Relaxed structures: Fm-3m Au(100) on C2/m TaSb2(20-1)

12 cells of Au(100) on 4 of TaSb2(20-1), with [011] along [1-32]; the film is strained by +4.4% and +0.3% in the plane and −4.2% along its normal. The learned potential PET-MAD placed the film on the substrate, for up to three pairs of terminations. DFT then relaxed up to 6 Å on each side of the interface, with the rest of the substrate held and the rest of the film rigid, and the same atoms of each slab alone.

The interface (Au72Sb48Ta24), relaxed in r2SCAN+rVV10:
144
Lattice="-5.5078 7.2341 0 -9.1796 -7.2341 0 0 0 38.4" pbc="T T F"
Sb -12.857 -0.728 6.55
Sb -9.185 -0.728 6.55
Sb -5.513 -0.728 6.55
Sb -1.842 -0.728 6.55
Sb -9.184 -4.779 6.798
Sb -11.02 2.455 6.798
Sb -7.348 2.455 6.798
Sb -3.676 2.455 6.798
Ta -11.022 -2.673 7.665
Ta -7.35 -2.673 7.665
Ta -3.678 -2.673 7.665
Ta -5.514 4.561 7.665
Ta -9.183 -7.077 8.728
Ta -11.019 0.157 8.728
Ta -7.347 0.157 8.728
Ta -3.675 0.157 8.728
Sb -7.349 -4.996 9.274
Sb -9.185 2.238 9.274
Sb -5.513 2.238 9.274
Sb -1.841 2.238 9.274
Sb -12.854 -1.884 9.699
Sb -9.182 -1.884 9.699
Sb -5.51 -1.884 9.699
Sb -7.346 5.35 9.699
Sb -11.016 -0.027 11.641
Sb -7.344 -0.027 11.641
Sb -3.672 -0.027 11.641
Sb -5.508 7.207 11.641
Sb -11.016 -4.155 11.963
Sb -7.344 -4.155 11.963
Sb -9.18 3.079 11.963
Sb -5.508 3.079 11.963
Ta -12.851 -2.077 12.601
Ta -9.18 -2.077 12.601
Ta -5.508 -2.077 12.601
Ta -7.344 5.157 12.601
Ta -12.851 0.802 13.747
Ta -9.18 0.802 13.747
Ta -5.508 0.802 13.747
Ta -1.836 0.802 13.747
Sb -9.18 -4.354 14.385
Sb -11.016 2.88 14.385
Sb -7.344 2.88 14.385
Sb -3.672 2.88 14.385
Sb -11.016 -1.248 14.707
Sb -7.344 -1.248 14.707
Sb -3.672 -1.248 14.707
Sb -5.508 5.986 14.707
Sb -12.851 0.63 16.709
Sb -9.176 0.623 16.684
Sb -5.503 0.626 16.683
Sb -1.827 0.637 16.709
Sb -9.154 -3.537 17.112
Sb -5.497 -3.517 17.086
Sb -7.329 3.738 17.059
Sb -3.653 3.725 17.068
Ta -10.998 -1.44 17.654
Ta -7.331 -1.444 17.656
Ta -3.658 -1.423 17.659
Ta -5.495 5.813 17.662
Ta -9.175 -5.807 18.839
Ta -11.011 1.447 18.782
Ta -3.652 1.445 18.786
Ta -7.324 1.46 18.763
Sb -5.519 3.507 19.541
Sb -11.066 -3.71 19.61
Sb -9.145 -0.539 19.65
Sb -9.159 3.498 19.55
Sb -7.343 -3.751 19.662
Sb -12.817 -0.614 19.703
Sb -1.839 -0.556 19.747
Sb -5.5 -0.516 19.674
Au -3.314 0.985 21.716
Au -7.304 1.443 21.726
Au -11.298 1.959 21.678
Au -9.966 -4.592 21.895
Au -11.946 -2.175 21.938
Au -13.836 0.38 21.953
Au -7.801 -2.673 22.085
Au -5.02 3.201 22.103
Au -6.837 5.522 22.086
Au -5.453 -1.049 22.205
Au -9.628 -0.292 22.181
Au -9.106 3.784 22.159
Au -7.976 -4.881 23.943
Au -1.158 0.583 23.907
Au -2.892 2.918 23.923
Au -5.712 -3.161 24.02
Au -9.895 -2.482 23.97
Au -3.367 -1.226 24.016
Au -7.534 -0.603 24.045
Au -11.737 0.003 23.951
Au -5.213 1.143 24.007
Au -4.76 5.406 23.966
Au -9.38 1.746 24.061
Au -7.045 3.492 24.053
Au -7.79 -2.773 25.944
Au -11.908 -2.162 25.946
Au -10.056 -4.57 25.957
Au -5.456 -0.972 25.97
Au -9.616 -0.374 25.974
Au -13.744 0.253 25.954
Au -3.142 0.856 25.965
Au -7.285 1.448 25.997
Au -11.461 2.046 25.989
Au -4.972 3.265 25.968
Au -9.135 3.871 25.981
Au -6.821 5.684 25.951
Au -7.989 -4.878 27.931
Au -5.694 -3.069 27.931
Au -9.825 -2.467 27.931
Au -3.399 -1.261 27.931
Au -7.53 -0.658 27.931
Au -11.661 -0.055 27.931
Au -1.104 0.548 27.931
Au -5.235 1.151 27.931
Au -9.366 1.753 27.931
Au -2.94 2.959 27.931
Au -7.071 3.562 27.931
Au -4.776 5.37 27.931
Au -10.056 -4.58 29.916
Au -7.761 -2.772 29.916
Au -11.892 -2.169 29.916
Au -5.466 -0.963 29.916
Au -9.597 -0.36 29.916
Au -13.728 0.243 29.916
Au -3.171 0.846 29.916
Au -7.302 1.448 29.916
Au -11.433 2.051 29.916
Au -5.007 3.257 29.916
Au -9.138 3.86 29.916
Au -6.843 5.668 29.916
Au -7.989 -4.881 31.864
Au -5.694 -3.072 31.864
Au -9.825 -2.47 31.864
Au -3.4 -1.264 31.864
Au -7.53 -0.661 31.864
Au -11.661 -0.058 31.864
Au -1.105 0.545 31.864
Au -5.235 1.147 31.864
Au -9.366 1.75 31.864
Au -2.941 2.956 31.864
Au -7.071 3.559 31.864
Au -4.776 5.367 31.864

The strained slab of Fm-3m Au(100) alone (Au72), relaxed in r2SCAN+rVV10:
72
Lattice="-5.5078 7.2341 0 -9.1796 -7.2341 0 0 0 23.04" pbc="T T F"
Au -10.032 -4.558 6.633
Au -7.735 -2.751 6.633
Au -11.86 -2.158 6.632
Au -5.441 -0.941 6.633
Au -9.571 -0.341 6.632
Au -13.702 0.264 6.633
Au -3.147 0.866 6.633
Au -7.278 1.472 6.632
Au -11.404 2.066 6.633
Au -4.981 3.278 6.633
Au -9.104 3.87 6.634
Au -6.812 5.683 6.633
Au -5.667 -3.054 8.55
Au -7.964 -4.862 8.553
Au -9.799 -2.451 8.558
Au -3.374 -1.247 8.551
Au -7.506 -0.642 8.554
Au -11.637 -0.044 8.555
Au -1.081 0.562 8.553
Au -5.212 1.167 8.555
Au -9.342 1.766 8.559
Au -2.916 2.973 8.558
Au -7.044 3.577 8.561
Au -4.748 5.387 8.555
Au -10.029 -4.563 10.532
Au -7.733 -2.754 10.531
Au -11.866 -2.151 10.533
Au -5.44 -0.945 10.53
Au -9.571 -0.342 10.533
Au -13.702 0.262 10.531
Au -3.146 0.862 10.531
Au -7.276 1.466 10.533
Au -11.408 2.07 10.531
Au -4.981 3.275 10.533
Au -9.114 3.88 10.532
Au -6.817 5.688 10.531
Au -7.965 -4.864 12.509
Au -5.67 -3.055 12.509
Au -9.801 -2.452 12.509
Au -3.375 -1.247 12.509
Au -7.506 -0.644 12.509
Au -11.637 -0.041 12.509
Au -1.08 0.562 12.509
Au -5.211 1.165 12.509
Au -9.342 1.768 12.509
Au -2.916 2.973 12.509
Au -7.047 3.576 12.509
Au -4.752 5.385 12.509
Au -10.032 -4.566 14.494
Au -7.737 -2.757 14.494
Au -11.868 -2.155 14.494
Au -5.442 -0.949 14.494
Au -9.573 -0.346 14.494
Au -13.704 0.257 14.494
Au -3.147 0.86 14.494
Au -7.278 1.463 14.494
Au -11.409 2.065 14.494
Au -4.983 3.271 14.494
Au -9.114 3.874 14.494
Au -6.819 5.682 14.494
Au -7.965 -4.867 16.442
Au -5.671 -3.058 16.442
Au -9.801 -2.456 16.442
Au -3.376 -1.25 16.442
Au -7.506 -0.647 16.442
Au -11.637 -0.044 16.442
Au -1.081 0.559 16.442
Au -5.212 1.162 16.442
Au -9.342 1.764 16.442
Au -2.917 2.97 16.442
Au -7.048 3.573 16.442
Au -4.753 5.381 16.442
